Relaxed structures from a DFT study of interstitial H next to interstitial H in Sc2O3 (Ia-3)

They can include metastable forms and reference structures, such as a clean host or a free molecule. Learned potentials proposed many of the starting structures, and made any amorphous part.

A periodic cell (H2O96Sc64), relaxed in r2SCAN:
162
Lattice="0 9.8338 9.8338 -9.8338 -9.8338 0 0 -9.8338 9.8338" pbc="T T T"
O -1.517 -1.172 1.066
O -3.846 -3.397 1.169
O -6.085 -5.979 1.521
Sc -7.374 -7.371 2.46
Sc -4.562 -4.917 2.46
Sc -2.458 -2.462 2.462
Sc -0.354 -0.001 2.46
O -8.666 -8.768 3.394
O -6.084 -3.851 3.403
O -3.749 -1.073 3.399
O -5.986 -8.309 3.749
O -3.848 -6.435 3.748
O -1.068 -1.521 3.749
O -1.522 1.165 3.849
O -8.319 -6.087 3.852
O -3.397 -3.749 3.851
Sc -4.92 -2.461 4.568
Sc 0 2.451 4.557
Sc -7.374 -9.481 4.917
Sc -2.456 -5.27 4.918
Sc -7.379 -4.568 4.915
Sc -2.461 -0.357 4.918
Sc -4.916 -7.373 5.27
Sc 0 -2.459 5.275
O -8.315 -11.002 5.986
O -3.396 -8.662 5.984
O -6.432 -6.084 5.987
O -1.52 -3.748 5.985
O -3.405 1.163 5.984
O -8.77 -8.32 6.081
O -1.066 -6.436 6.086
O -5.999 -3.39 6.099
O -3.853 -1.522 6.087
O -1.081 3.383 6.076
O -8.665 -13.682 6.442
O -6.084 -8.771 6.43
O -3.747 -5.982 6.437
O -8.684 -3.864 6.401
O -1.171 -1.065 6.436
Sc -0.386 4.878 7.344
Sc -7.376 -12.292 7.377
Sc -9.481 -9.839 7.375
Sc -4.565 -9.833 7.374
Sc -7.379 -7.385 7.37
Sc -2.46 -7.371 7.376
Sc -5.265 -4.916 7.382
Sc -0.354 -4.913 7.377
Sc -7.386 -2.454 7.377
Sc -2.458 -2.459 7.378
Sc -4.572 -0.006 7.376
Sc -2.473 2.447 7.375
O -8.666 -15.806 8.316
O -6.086 -10.9 8.316
O -1.172 -8.758 8.315
O -8.678 -6.036 8.288
O -3.733 -3.85 8.312
O -6.098 -1.075 8.314
O -1.173 1.064 8.313
H -8.895 -3.702 8.544
O -8.768 -11.358 8.666
O -3.848 -8.315 8.666
O -5.987 -6.448 8.67
O -1.065 -3.395 8.667
O -8.791 -1.422 8.677
O -3.857 1.516 8.665
O -1.116 6.453 8.66
O -6.44 -13.58 8.769
O -3.401 -11 8.766
O -8.315 -8.68 8.766
O -1.52 -6.082 8.767
O -6.377 -3.763 8.794
O -3.4 -1.166 8.766
O -1.527 3.749 8.756
H -8.346 -3.587 9.025
Sc -4.919 -12.292 9.481
Sc 0.001 -7.367 9.484
Sc -4.91 -2.456 9.491
Sc -0.001 2.448 9.471
Sc -7.376 -15.1 9.834
Sc -7.376 -10.192 9.835
Sc -2.457 -9.482 9.83
Sc -7.361 -5.313 9.848
Sc -2.456 -4.564 9.833
Sc -7.381 -0.334 9.836
Sc -2.461 0.353 9.836
Sc -2.464 5.276 9.828
Sc -4.912 -7.386 10.19
Sc 0.001 -2.459 10.188
Sc -4.918 2.463 10.188
Sc -0.008 7.386 10.195
O -8.315 -13.581 10.901
O -6.436 -8.671 10.903
O -3.398 -6.088 10.9
O -1.521 -1.169 10.9
O -6.435 1.178 10.905
O -3.397 3.75 10.901
O -8.767 -16.266 11.005
O -5.984 -11.357 11.005
O -1.066 -8.317 11.003
O -8.762 -6.442 10.995
O -8.268 -3.764 10.977
O -3.848 -3.399 11.006
O -5.984 -1.507 11.006
O -1.068 1.519 11.002
O -1.153 5.988 11.345
O -8.666 -10.902 11.355
O -3.747 -8.773 11.353
O -6.083 -5.998 11.358
O -1.168 -3.85 11.354
O -8.668 -1.073 11.358
O -3.748 1.071 11.354
Sc -9.483 -14.749 12.292
Sc -7.377 -12.295 12.293
Sc -5.27 -9.84 12.293
Sc -7.377 -7.387 12.298
Sc -2.459 -7.378 12.29
Sc -9.468 -4.913 12.303
Sc -4.565 -4.917 12.292
Sc -7.369 -2.454 12.308
Sc -2.458 -2.458 12.293
Sc -5.267 0.004 12.294
Sc -0.355 -0.001 12.291
Sc -2.456 2.462 12.291
O -8.666 -8.771 13.233
O -1.172 -5.988 13.229
O -6.08 -3.851 13.24
O -3.746 -1.067 13.229
O -1.167 3.852 13.232
O -8.768 -13.229 13.574
O -5.986 -8.321 13.584
O -3.855 -6.441 13.579
O -8.766 -3.395 13.602
O -1.068 -1.519 13.579
O -6.436 -11.005 13.687
O -8.311 -6.088 13.683
O -3.397 -3.751 13.681
O -6.426 -1.163 13.695
O -1.519 1.17 13.683
Sc -4.915 -2.458 14.4
Sc -0.001 2.459 14.397
Sc -2.469 -5.276 14.741
Sc -2.46 -0.35 14.749
Sc -7.376 -9.484 14.755
Sc -7.374 -4.562 14.756
Sc -4.922 -7.377 15.105
Sc -0.006 -2.462 15.099
O -8.313 -11.01 15.825
O -6.436 -6.085 15.816
O -1.53 -3.758 15.812
O -8.763 -8.309 15.914
O -5.984 -3.396 15.922
O -3.856 -1.512 15.916
O -6.089 -8.767 16.272
O -3.752 -5.988 16.269
O -1.172 -1.067 16.264
Sc -9.49 -9.813 17.207
Sc -7.378 -7.368 17.21
Sc -5.273 -4.916 17.21
Sc -2.469 -2.457 17.205
O -3.762 -3.85 18.147
O -5.983 -6.433 18.5
O -8.309 -8.632 18.604
